Relaxed crystal structures

KLi3TiO4 (P-1), relaxed in r2SCAN:
{"group": "P-1", "cell": {"a": 5.892, "b": 7.509, "c": 9.995, "alpha": 83.3, "beta": 76.5, "gamma": 79.54}, "sites": [["K", "2i", -0.0047, 0.3804, 0.3865], ["K", "2i", 0.0372, 0.1385, 0.1271], ["Li", "2i", 0.189, 0.449, 0.8978], ["Li", "2i", 0.1754, 0.9444, 0.3969], ["Li", "2i", 0.1887, 0.1832, 0.6468], ["Li", "2i", 0.4373, 0.0487, 0.8777], ["Li", "2i", 0.4617, 0.5693, 0.3747], ["Li", "2i", 0.466, 0.3113, 0.1176], ["Ti", "2i", 0.1678, 0.7008, 0.1485], ["Ti", "2i", 0.4491, 0.7952, 0.6321], ["O", "2i", 0.1411, 0.2053, 0.8485], ["O", "2i", 0.1764, 0.7066, 0.3292], ["O", "2i", 0.1868, 0.9439, 0.5921], ["O", "2i", 0.1857, 0.4754, 0.0922], ["O", "2i", 0.3533, 0.6122, 0.7581], ["O", "2i", 0.3631, 0.8397, 0.0294], ["O", "2i", 0.3747, 0.3332, 0.5111], ["O", "2i", 0.3813, 0.1021, 0.2765]]}

Rb2Li2GeO4 (P-1), relaxed in r2SCAN:
{"group": "P-1", "cell": {"a": 5.596, "b": 5.727, "c": 8.802, "alpha": 83.54, "beta": 74.18, "gamma": 85.34}, "sites": [["Rb", "2i", 0.0274, 0.1505, 0.2696], ["Rb", "2i", 0.2866, 0.7235, 0.0218], ["Li", "2i", 0.1949, 0.5899, 0.4203], ["Li", "2i", 0.4271, 0.1835, 0.4392], ["Ge", "2i", 0.3556, 0.3148, 0.7235], ["O", "2i", 0.1327, 0.3595, 0.6104], ["O", "2i", 0.2285, 0.2014, 0.9179], ["O", "2i", 0.401, 0.8673, 0.3917], ["O", "2i", 0.4874, 0.4284, 0.2779]]}

Li4PbO4 (Cmcm), relaxed in r2SCAN:
{"group": "Cmcm", "cell": {"a": 8.325, "b": 7.179, "c": 6.538}, "sites": [["Li", "8e", 0.1537, 0, 0], ["Li", "8g", 0.146, 0.257, 0.25], ["Pb", "4c", 0, 0.6435, 0.25], ["O", "8f", 0, 0.2069, 0.0218], ["O", "8g", 0.2244, 0.5155, 0.25]]}

KLi3PbO4 (P-1), relaxed in r2SCAN:
{"group": "P-1", "cell": {"a": 5.935, "b": 5.918, "c": 6.942, "alpha": 71.91, "beta": 73.07, "gamma": 88.26}, "sites": [["K", "2i", 0.0109, 0.4889, 0.2498], ["Li", "2i", 0.128, 0.0513, 0.0927], ["Li", "2i", 0.1644, 0.0661, 0.5531], ["Li", "2i", 0.4608, 0.6833, 0.8453], ["Pb", "2i", 0.4936, 0.2435, 0.7037], ["O", "2i", 0.1719, 0.8806, 0.3656], ["O", "2i", 0.2327, 0.9397, 0.8326], ["O", "2i", 0.3282, 0.3446, 0.9703], ["O", "2i", 0.3616, 0.3622, 0.4353]]}

Rb2Li2SiO4 (P-1), relaxed in r2SCAN:
{"group": "P-1", "cell": {"a": 5.458, "b": 5.633, "c": 8.673, "alpha": 83.64, "beta": 74.92, "gamma": 85.96}, "sites": [["Rb", "2i", 0.025, 0.1519, 0.2651], ["Rb", "2i", 0.291, 0.7256, 0.0206], ["Li", "2i", 0.1972, 0.593, 0.4197], ["Li", "2i", 0.4286, 0.1858, 0.4388], ["Si", "2i", 0.3535, 0.3137, 0.72], ["O", "2i", 0.1398, 0.3582, 0.6128], ["O", "2i", 0.2298, 0.2057, 0.9023], ["O", "2i", 0.4197, 0.8663, 0.3807], ["O", "2i", 0.4996, 0.5598, 0.7191]]}

Cs2Li2GeO4 (P-1), relaxed in r2SCAN:
{"group": "P-1", "cell": {"a": 5.678, "b": 5.824, "c": 9.434, "alpha": 84.3, "beta": 76.24, "gamma": 87.03}, "sites": [["Cs", "2i", 0.0175, 0.1486, 0.2875], ["Cs", "2i", 0.286, 0.7305, 0.0158], ["Li", "2i", 0.1947, 0.5865, 0.4215], ["Li", "2i", 0.4326, 0.1834, 0.4396], ["Ge", "2i", 0.3614, 0.3185, 0.7054], ["O", "2i", 0.1426, 0.36, 0.5958], ["O", "2i", 0.2351, 0.2009, 0.8826], ["O", "2i", 0.4065, 0.8607, 0.3987], ["O", "2i", 0.4811, 0.4287, 0.2902]]}

Cs2Li2SiO4 (P-1), relaxed in r2SCAN:
{"group": "P-1", "cell": {"a": 5.552, "b": 5.75, "c": 9.303, "alpha": 84.06, "beta": 76.58, "gamma": 87.33}, "sites": [["Cs", "2i", 0.017, 0.1521, 0.2862], ["Cs", "2i", 0.2877, 0.7331, 0.0168], ["Li", "2i", 0.198, 0.5891, 0.4211], ["Li", "2i", 0.4346, 0.1863, 0.4394], ["Si", "2i", 0.3589, 0.3163, 0.7025], ["O", "2i", 0.1488, 0.3587, 0.5996], ["O", "2i", 0.237, 0.2057, 0.8696], ["O", "2i", 0.4243, 0.8595, 0.3896], ["O", "2i", 0.4954, 0.4424, 0.2939]]}

Cs2Li2TiO4 (P-1), relaxed in r2SCAN:
{"group": "P-1", "cell": {"a": 5.795, "b": 5.903, "c": 9.389, "alpha": 83.44, "beta": 74.32, "gamma": 86.66}, "sites": [["Cs", "2i", 0.0306, 0.1473, 0.2832], ["Cs", "2i", 0.283, 0.7261, 0.0147], ["Li", "2i", 0.1932, 0.5843, 0.4247], ["Li", "2i", 0.4302, 0.1793, 0.4401], ["Ti", "2i", 0.3601, 0.3189, 0.7098], ["O", "2i", 0.1299, 0.362, 0.6047], ["O", "2i", 0.239, 0.2046, 0.8986], ["O", "2i", 0.4037, 0.8625, 0.4022], ["O", "2i", 0.4764, 0.4265, 0.2911]]}
